Relaxed point defects in Si2B2O7 (P21/c)

Each is one defect in a periodic cell, named by the atoms that it adds and removes. Nearby atoms may have rearranged, and its site needn't be the most stable one. Unless it was free, the lattice is the bulk crystal's, which may come from another functional.

One interstitial H atom (B8HO28Si8, net moment 1 μB), relaxed in r2SCAN with the lattice free:
45
Lattice="5.661 -0.0297 -0.0246 -0.0378 7.2882 0.0788 -1.548 0.0954 8.0469" pbc="T T T"
O 4.819 2.783 0.055
Si 4.78 4.536 0.291
B 1.945 5.503 0.342
O 4.659 6.318 0.375
O 3.122 4.597 0.825
O 3.26 0.929 0.977
O 1.505 6.387 1.309
Si 1.512 0.733 1.405
O 1.183 2.522 1.391
B 4.234 7.163 1.558
O -0.221 0.634 2.031
O 5.147 4.279 2.004
B 0.657 3.463 2.467
Si 3.445 4.358 2.581
O 3.668 6.244 2.646
O 3.471 2.731 2.783
O 1.738 4.342 2.756
O 1.801 0.98 3.179
H 1.426 5.344 3.356
Si 0.103 0.996 3.739
B 2.957 1.875 3.707
O 0.234 2.717 3.7
O 4.01 0.911 4.071
O -0.035 6.59 4.175
O 3.788 4.721 4.362
Si 3.894 6.468 4.404
B 1.078 5.761 4.605
O 2.46 2.804 4.992
O 2.251 6.552 5.059
O 0.738 4.641 5.297
Si 0.744 3.007 5.433
O 0.412 1.184 5.47
B 3.458 3.857 5.524
O -1.016 3.129 6.039
O 4.302 6.751 6.133
B -0.152 0.255 6.572
O 2.917 4.786 6.64
O 2.612 1.037 6.822
Si 2.607 6.705 6.761
O 0.844 6.477 7.149
O 1.036 2.821 7.204
O -0.533 1.086 7.724
Si -0.644 2.853 7.733
B 2.182 1.925 7.758
O -0.683 4.612 8.03
